Relaxed structures from a DFT study of the fcc Cu(111) / hcp Ru(0001) junction

They can include metastable forms and reference structures, such as a clean host or a free molecule. Learned potentials proposed many of the starting structures, and made any amorphous part.

One of the parted halves (Cu80), relaxed in r2SCAN with the first 32 atoms held:
80
Lattice="9.9318 0 0 -4.9659 8.6012 0 0 0 33" pbc="T T F"
Cu 0 1.434 6.5
Cu 2.483 1.434 6.5
Cu 4.966 1.434 6.5
Cu 7.449 1.434 6.5
Cu -1.241 3.584 6.5
Cu 1.241 3.584 6.5
Cu 3.724 3.584 6.5
Cu 6.207 3.584 6.5
Cu -2.483 5.734 6.5
Cu 0 5.734 6.5
Cu 2.483 5.734 6.5
Cu 4.966 5.734 6.5
Cu -3.724 7.884 6.5
Cu -1.241 7.884 6.5
Cu 1.241 7.884 6.5
Cu 3.724 7.884 6.5
Cu 1.241 0.717 8.591
Cu 3.724 0.717 8.591
Cu 6.207 0.717 8.591
Cu 8.69 0.717 8.591
Cu 0 2.867 8.591
Cu 2.483 2.867 8.591
Cu 4.966 2.867 8.591
Cu 7.449 2.867 8.591
Cu -1.241 5.017 8.591
Cu 1.241 5.017 8.591
Cu 3.724 5.017 8.591
Cu 6.207 5.017 8.591
Cu -2.483 7.168 8.591
Cu 0 7.168 8.591
Cu 2.483 7.168 8.591
Cu 4.966 7.168 8.591
Cu 1.241 2.147 10.674
Cu 3.724 2.147 10.674
Cu 6.207 2.147 10.674
Cu 8.69 2.147 10.674
Cu 0 4.297 10.674
Cu 2.483 4.297 10.674
Cu 4.966 4.297 10.674
Cu 7.449 4.298 10.674
Cu -1.241 6.448 10.674
Cu 1.242 6.447 10.674
Cu 3.724 6.448 10.674
Cu 6.207 6.448 10.674
Cu -2.483 8.598 10.674
Cu 0 8.598 10.674
Cu 2.483 8.598 10.674
Cu 4.965 8.598 10.673
Cu -0.001 1.427 12.758
Cu 2.482 1.427 12.758
Cu 4.965 1.427 12.758
Cu 7.448 1.427 12.757
Cu -1.242 3.577 12.758
Cu 1.241 3.577 12.758
Cu 3.724 3.577 12.758
Cu 6.207 3.577 12.758
Cu -2.484 5.728 12.758
Cu 0 5.727 12.758
Cu 2.482 5.727 12.758
Cu 4.965 5.727 12.758
Cu -3.725 7.878 12.757
Cu -1.242 7.878 12.758
Cu 1.241 7.878 12.757
Cu 3.724 7.878 12.757
Cu 1.242 0.72 14.832
Cu 3.723 0.72 14.832
Cu 6.207 0.72 14.83
Cu 8.69 0.72 14.831
Cu 0 2.871 14.831
Cu 2.483 2.87 14.833
Cu 4.964 2.871 14.831
Cu 7.448 2.87 14.832
Cu -1.243 5.02 14.831
Cu 1.241 5.021 14.833
Cu 3.723 5.02 14.833
Cu 6.205 5.02 14.832
Cu -2.485 7.171 14.831
Cu -0.001 7.17 14.83
Cu 2.483 7.17 14.831
Cu 4.965 7.171 14.831

One of the parted halves (Ru65), relaxed in r2SCAN with the first 26 atoms held:
65
Lattice="9.9318 0 0 -4.9659 8.6012 0 0 0 33" pbc="T T F"
Ru 7.714 0.039 23.422
Ru 5.04 0.701 23.422
Ru 2.366 1.362 23.422
Ru -0.308 2.024 23.422
Ru 6.95 2.686 23.422
Ru 4.276 3.347 23.422
Ru 1.602 4.009 23.422
Ru -1.072 4.671 23.422
Ru 6.186 5.332 23.422
Ru 3.512 5.994 23.422
Ru 0.838 6.655 23.422
Ru -1.836 7.317 23.422
Ru -4.51 7.979 23.422
Ru 9.242 0.48 25.532
Ru 6.568 1.142 25.532
Ru 3.894 1.803 25.532
Ru 1.22 2.465 25.532
Ru -1.454 3.127 25.532
Ru 5.804 3.788 25.532
Ru 3.13 4.45 25.532
Ru 0.456 5.112 25.532
Ru -2.218 5.773 25.532
Ru 5.04 6.435 25.532
Ru 2.366 7.097 25.532
Ru -0.308 7.758 25.532
Ru -2.982 8.42 25.532
Ru 9.246 0.478 17.163
Ru 6.566 1.139 17.163
Ru 3.895 1.803 17.164
Ru 1.218 2.463 17.163
Ru -1.453 3.128 17.163
Ru 5.806 3.788 17.163
Ru 3.133 4.449 17.163
Ru 0.457 5.11 17.163
Ru -2.218 5.772 17.163
Ru 5.039 6.431 17.164
Ru 2.365 7.099 17.163
Ru -0.306 7.756 17.163
Ru -2.982 8.421 17.163
Ru 7.714 0.039 19.184
Ru 5.04 0.7 19.183
Ru 2.366 1.362 19.184
Ru -0.308 2.024 19.184
Ru 6.95 2.685 19.185
Ru 4.276 3.347 19.184
Ru 1.602 4.009 19.184
Ru -1.072 4.67 19.183
Ru 6.186 5.332 19.184
Ru 3.511 5.993 19.184
Ru 0.837 6.655 19.184
Ru -1.837 7.317 19.185
Ru -4.51 7.978 19.184
Ru 9.244 0.48 21.312
Ru 6.57 1.142 21.312
Ru 3.896 1.804 21.312
Ru 1.222 2.465 21.311
Ru -1.452 3.127 21.312
Ru 5.806 3.788 21.311
Ru 3.133 4.45 21.313
Ru 0.458 5.112 21.312
Ru -2.216 5.773 21.312
Ru 5.042 6.435 21.312
Ru 2.368 7.097 21.312
Ru -0.306 7.759 21.312
Ru -2.98 8.42 21.312
